Relaxed structures from a DFT study of BuPO3H2 adsorbed on Mo(110), with half a layer of O in threefold hollows (2×1)

They can include metastable forms and reference structures, such as a clean host or a free molecule. Learned potentials proposed many of the starting structures, and made any amorphous part.

A slab (C4H11Mo104O16P), relaxed in vdW-DF2 with the first 52 atoms held:
136
Lattice="14.0718 0 0 -5.5546 13.6161 0 0 0 32.8576" pbc="T T F"
Mo 2.222 0.524 5.134
Mo 9.258 0.524 5.134
Mo -0.371 1.571 5.134
Mo 6.666 1.571 5.134
Mo 4.073 2.618 5.134
Mo 11.109 2.618 5.134
Mo 1.482 3.666 5.134
Mo 8.517 3.666 5.134
Mo -1.111 4.713 5.134
Mo 5.925 4.713 5.134
Mo 3.333 5.76 5.134
Mo 10.369 5.76 5.134
Mo 0.74 6.808 5.134
Mo 7.777 6.808 5.134
Mo -1.851 7.855 5.134
Mo 5.184 7.855 5.134
Mo 2.593 8.903 5.134
Mo 9.628 8.903 5.134
Mo 0 9.951 5.134
Mo 7.036 9.951 5.134
Mo -2.593 10.998 5.134
Mo 4.444 10.998 5.134
Mo 1.851 12.045 5.134
Mo 8.887 12.045 5.134
Mo -0.74 13.093 5.134
Mo 6.295 13.093 5.134
Mo 0 0 7.417
Mo 7.036 0 7.417
Mo 4.444 1.047 7.417
Mo 11.48 1.047 7.417
Mo 1.851 2.095 7.417
Mo 8.887 2.095 7.417
Mo -0.74 3.142 7.417
Mo 6.295 3.142 7.417
Mo 3.703 4.189 7.417
Mo 10.739 4.189 7.417
Mo 1.111 5.237 7.417
Mo 8.147 5.237 7.417
Mo -1.482 6.284 7.417
Mo 5.555 6.284 7.417
Mo 2.962 7.331 7.417
Mo 9.998 7.331 7.417
Mo 0.371 8.38 7.417
Mo 7.406 8.38 7.417
Mo -2.222 9.427 7.417
Mo 4.814 9.427 7.417
Mo 2.222 10.474 7.417
Mo 9.258 10.474 7.417
Mo -0.371 11.522 7.417
Mo 6.666 11.522 7.417
Mo -2.962 12.569 7.417
Mo 4.073 12.569 7.417
Mo 2.248 0.531 9.68
Mo 9.264 0.537 9.727
Mo -0.344 1.574 9.688
Mo 6.674 1.573 9.739
Mo 4.084 2.614 9.741
Mo 11.136 2.624 9.682
Mo 1.491 3.666 9.739
Mo 8.543 3.67 9.692
Mo -1.101 4.711 9.737
Mo 5.95 4.72 9.688
Mo 3.362 5.761 9.685
Mo 10.377 5.758 9.737
Mo 0.766 6.812 9.686
Mo 7.788 6.804 9.742
Mo -1.826 7.86 9.679
Mo 5.198 7.855 9.741
Mo 9.655 8.902 9.684
Mo 0.024 9.947 9.744
Mo 7.074 9.958 9.665
Mo -2.584 10.995 9.742
Mo 4.459 10.995 9.696
Mo 8.901 12.043 9.733
Mo 1.884 12.051 9.681
Mo -0.719 13.087 9.687
Mo 6.3 13.089 9.741
Mo 2.601 8.897 9.763
Mo 0.178 0.038 11.946
Mo 9.065 2.108 11.947
Mo 1.268 5.274 11.946
Mo -1.339 6.323 11.945
Mo 10.171 7.359 11.945
Mo 7.539 8.424 11.942
Mo 5.035 9.432 11.913
Mo -0.166 11.531 11.948
Mo 6.997 0.028 11.986
Mo 4.388 1.041 12.015
Mo 11.623 1.084 11.952
Mo 1.802 2.098 12.01
Mo -0.79 3.14 12.009
Mo 6.445 3.182 11.954
Mo 3.851 4.235 11.951
Mo 10.684 4.18 12.014
Mo 8.088 5.234 12.022
Mo 5.499 6.28 12.02
Mo 2.903 7.348 12.023
Mo 0.321 8.37 12.016
Mo -2.267 9.427 12.011
Mo 2.287 10.543 11.987
Mo 9.217 10.467 12.007
Mo 6.656 11.539 11.979
Mo -2.83 12.619 11.952
Mo 4.069 12.582 11.992
O 6.095 1.521 13.134
O 3.513 2.569 13.132
O 0.916 3.616 13.134
O -1.677 4.66 13.131
O 9.8 5.704 13.136
O 7.218 6.771 13.138
O 4.603 7.796 13.147
O -3.142 10.961 13.13
O 8.331 11.98 13.144
O 5.758 13.042 13.149
O 8.643 0.454 13.214
O 1.97 8.82 13.224
O -0.591 9.879 13.156
O 3.583 11.105 13.739
H 2.697 13.333 14.849
H 5.727 9.714 14.944
H 2.114 9.492 15.032
H 8.066 8.661 15.207
P 3.319 11.281 15.259
O 2.526 12.629 15.54
H 7.63 11.106 15.744
H 5.403 12.204 15.745
O 2.436 10.07 15.777
C 5.757 10.052 15.985
C 8.097 9.044 16.232
C 4.886 11.325 16.152
C 7.228 10.307 16.378
H 9.14 9.257 16.477
H 5.334 9.24 16.583
H 7.749 8.243 16.889
H 4.668 11.531 17.204
H 7.272 10.67 17.411

A slab (C4H11Mo104O16P), relaxed in rev-vdW-DF2 with the first 52 atoms held:
136
Lattice="13.7223 0 0 -5.4167 13.278 0 0 0 32.0416" pbc="T T F"
Mo 2.167 0.511 5.007
Mo 9.028 0.511 5.007
Mo -0.361 1.532 5.007
Mo 6.5 1.532 5.007
Mo 3.972 2.553 5.007
Mo 10.833 2.553 5.007
Mo 1.445 3.575 5.007
Mo 8.306 3.575 5.007
Mo -1.083 4.596 5.007
Mo 5.778 4.596 5.007
Mo 3.25 5.617 5.007
Mo 10.111 5.617 5.007
Mo 0.722 6.639 5.007
Mo 7.584 6.639 5.007
Mo -1.805 7.66 5.007
Mo 5.056 7.66 5.007
Mo 2.528 8.682 5.007
Mo 9.389 8.682 5.007
Mo 0 9.704 5.007
Mo 6.861 9.704 5.007
Mo -2.528 10.725 5.007
Mo 4.334 10.725 5.007
Mo 1.805 11.746 5.007
Mo 8.666 11.746 5.007
Mo -0.722 12.768 5.007
Mo 6.139 12.768 5.007
Mo 0 0 7.232
Mo 6.861 0 7.232
Mo 4.334 1.021 7.232
Mo 11.195 1.021 7.232
Mo 1.805 2.043 7.232
Mo 8.666 2.043 7.232
Mo -0.722 3.064 7.232
Mo 6.139 3.064 7.232
Mo 3.611 4.085 7.232
Mo 10.473 4.085 7.232
Mo 1.083 5.107 7.232
Mo 7.944 5.107 7.232
Mo -1.445 6.128 7.232
Mo 5.417 6.128 7.232
Mo 2.889 7.149 7.232
Mo 9.75 7.149 7.232
Mo 0.361 8.172 7.232
Mo 7.222 8.172 7.232
Mo -2.167 9.193 7.232
Mo 4.694 9.193 7.232
Mo 2.167 10.214 7.232
Mo 9.028 10.214 7.232
Mo -0.362 11.236 7.232
Mo 6.5 11.236 7.232
Mo -2.889 12.257 7.232
Mo 3.972 12.257 7.232
Mo 2.193 0.518 9.439
Mo -0.334 1.547 9.439
Mo 10.865 2.549 9.445
Mo 8.341 3.572 9.439
Mo 5.817 4.611 9.447
Mo 3.281 5.626 9.44
Mo 0.74 6.638 9.449
Mo -1.782 7.664 9.412
Mo 4.354 10.723 9.441
Mo 1.828 11.746 9.438
Mo -0.699 12.77 9.441
Mo 9.04 0.502 9.499
Mo 6.51 1.531 9.485
Mo 3.987 2.557 9.493
Mo 1.457 3.58 9.493
Mo -1.076 4.599 9.499
Mo 10.111 5.605 9.498
Mo 7.601 6.638 9.514
Mo 5.088 7.66 9.502
Mo 2.538 8.678 9.495
Mo 9.387 8.685 9.47
Mo 0.011 9.699 9.491
Mo 6.891 9.713 9.454
Mo -2.532 10.725 9.497
Mo 8.674 11.762 9.482
Mo 6.149 12.768 9.494
Mo 0.152 0.029 11.628
Mo 11.351 1.023 11.649
Mo 8.808 2.021 11.626
Mo 6.316 3.088 11.63
Mo 3.75 4.125 11.643
Mo 1.249 5.132 11.644
Mo -1.386 6.139 11.65
Mo 9.93 7.226 11.6
Mo 4.845 9.206 11.643
Mo 2.29 10.233 11.646
Mo -0.218 11.264 11.643
Mo -2.751 12.286 11.646
Mo 6.822 0.003 11.702
Mo 4.306 1.037 11.701
Mo 1.785 2.061 11.7
Mo -0.751 3.068 11.712
Mo 10.45 4.064 11.688
Mo 5.426 6.129 11.709
Mo 2.873 7.15 11.705
Mo 0.328 8.156 11.694
Mo 7.285 8.244 11.731
Mo -2.182 9.221 11.671
Mo 8.998 10.24 11.75
Mo 6.469 11.274 11.694
Mo 3.931 12.245 11.709
Mo 7.94 5.036 11.77
O 8.473 0.429 12.836
O 5.955 1.483 12.826
O 3.442 2.511 12.828
O 0.899 3.518 12.832
O -1.636 4.528 12.842
O 4.516 7.581 12.846
O 1.982 8.615 12.825
O -0.559 9.628 12.825
O 5.573 12.711 12.841
O 7.048 6.514 12.919
O -3.055 10.68 12.851
O 8.086 11.755 12.851
O 9.241 4.599 13.343
O 8.181 9.086 13.506
O 9.877 7.216 13.765
H 9.591 5.364 13.859
P 8.952 8.185 14.533
H 7.314 6.868 14.718
H -2.952 9.513 15.127
H 8.673 10.985 15.185
O 7.877 7.377 15.367
C 9.849 9.232 15.667
C 9.074 10.492 16.085
H -2.878 11.712 16.209
H -4.864 13.265 16.268
H 10.145 8.614 16.531
H 8.209 10.21 16.708
C -3.756 11.48 16.837
C -4.497 12.77 17.181
H 1.572 0.201 17.709
H -3.366 11.009 17.756
H 8.354 12.57 17.823

A slab (C4H11Mo104O16P), relaxed in vdW-DF2 with the first 52 atoms held:
136
Lattice="14.0718 0 0 -5.5546 13.6161 0 0 0 32.8576" pbc="T T F"
Mo 2.222 0.524 5.134
Mo 9.258 0.524 5.134
Mo -0.371 1.571 5.134
Mo 6.666 1.571 5.134
Mo 4.073 2.618 5.134
Mo 11.109 2.618 5.134
Mo 1.482 3.666 5.134
Mo 8.517 3.666 5.134
Mo -1.111 4.713 5.134
Mo 5.925 4.713 5.134
Mo 3.333 5.76 5.134
Mo 10.369 5.76 5.134
Mo 0.74 6.808 5.134
Mo 7.777 6.808 5.134
Mo -1.851 7.855 5.134
Mo 5.184 7.855 5.134
Mo 2.593 8.903 5.134
Mo 9.628 8.903 5.134
Mo 0 9.951 5.134
Mo 7.036 9.951 5.134
Mo -2.593 10.998 5.134
Mo 4.444 10.998 5.134
Mo 1.851 12.045 5.134
Mo 8.887 12.045 5.134
Mo -0.74 13.093 5.134
Mo 6.295 13.093 5.134
Mo 0 0 7.417
Mo 7.036 0 7.417
Mo 4.444 1.047 7.417
Mo 11.48 1.047 7.417
Mo 1.851 2.095 7.417
Mo 8.887 2.095 7.417
Mo -0.74 3.142 7.417
Mo 6.295 3.142 7.417
Mo 3.703 4.189 7.417
Mo 10.739 4.189 7.417
Mo 1.111 5.237 7.417
Mo 8.147 5.237 7.417
Mo -1.482 6.284 7.417
Mo 5.555 6.284 7.417
Mo 2.962 7.331 7.417
Mo 9.998 7.331 7.417
Mo 0.371 8.38 7.417
Mo 7.406 8.38 7.417
Mo -2.222 9.427 7.417
Mo 4.814 9.427 7.417
Mo 2.222 10.474 7.417
Mo 9.258 10.474 7.417
Mo -0.371 11.522 7.417
Mo 6.666 11.522 7.417
Mo -2.962 12.569 7.417
Mo 4.073 12.569 7.417
Mo -1.825 7.859 9.648
Mo 2.25 0.532 9.679
Mo 9.266 0.513 9.741
Mo -0.342 1.585 9.68
Mo 6.671 1.568 9.726
Mo 4.085 2.619 9.735
Mo 11.142 2.612 9.682
Mo 1.491 3.67 9.736
Mo 8.555 3.663 9.68
Mo -1.109 4.713 9.745
Mo 5.963 4.727 9.688
Mo 3.363 5.771 9.678
Mo 0.757 6.804 9.694
Mo 5.217 7.853 9.744
Mo 2.6 8.897 9.739
Mo 9.625 8.9 9.716
Mo 0.009 9.942 9.731
Mo 7.066 9.96 9.692
Mo -2.601 10.997 9.738
Mo 4.461 10.995 9.683
Mo 1.874 12.045 9.678
Mo 8.892 12.058 9.725
Mo -0.717 13.095 9.682
Mo 6.302 13.091 9.738
Mo 10.365 5.745 9.754
Mo 7.793 6.806 9.762
Mo 0.163 0.046 11.924
Mo 11.642 1.065 11.948
Mo 9.037 2.073 11.919
Mo 6.489 3.176 11.926
Mo 3.844 4.247 11.942
Mo 1.299 5.271 11.942
Mo 10.218 7.432 11.913
Mo 4.986 9.449 11.936
Mo 2.345 10.51 11.949
Mo -0.213 11.565 11.939
Mo -2.819 12.615 11.944
Mo 4.389 1.055 12.007
Mo 1.806 2.108 12.005
Mo -0.792 3.142 12.019
Mo 10.697 4.148 11.996
Mo -1.431 6.313 11.952
Mo 5.54 6.274 12.01
Mo 2.924 7.328 12.008
Mo 0.314 8.355 11.995
Mo 7.457 8.474 12.033
Mo -2.256 9.458 11.966
Mo 9.202 10.502 12.042
Mo 6.611 11.56 11.996
Mo 4.006 12.545 12.015
Mo 1.416 13.611 12.005
Mo 8.118 5.152 12.077
O 8.678 0.445 13.135
O 6.096 1.53 13.121
O 3.523 2.588 13.124
O 0.91 3.617 13.131
O -1.685 4.659 13.143
O 4.619 7.779 13.142
O 2.026 8.849 13.122
O -0.584 9.881 13.121
O -3.145 10.965 13.145
O 8.283 12.068 13.146
O 5.707 13.05 13.137
O 7.221 6.682 13.208
O 9.467 4.721 13.682
O 8.362 9.298 13.878
O 10.088 7.439 14.134
H 9.811 5.456 14.229
P 9.155 8.407 14.906
H 7.507 7.06 15.197
H -3.118 9.781 15.524
H 8.853 11.236 15.604
O 8.094 7.587 15.788
C 10.046 9.478 16.056
C 9.24 10.73 16.492
H -3.082 11.981 16.696
H -5.086 13.512 16.763
H 10.348 8.868 16.912
H 8.376 10.422 17.09
C -3.962 11.719 17.294
C -4.734 13 17.662
H 1.452 0.077 18.22
H -3.59 11.233 18.203
H 8.465 12.769 18.278
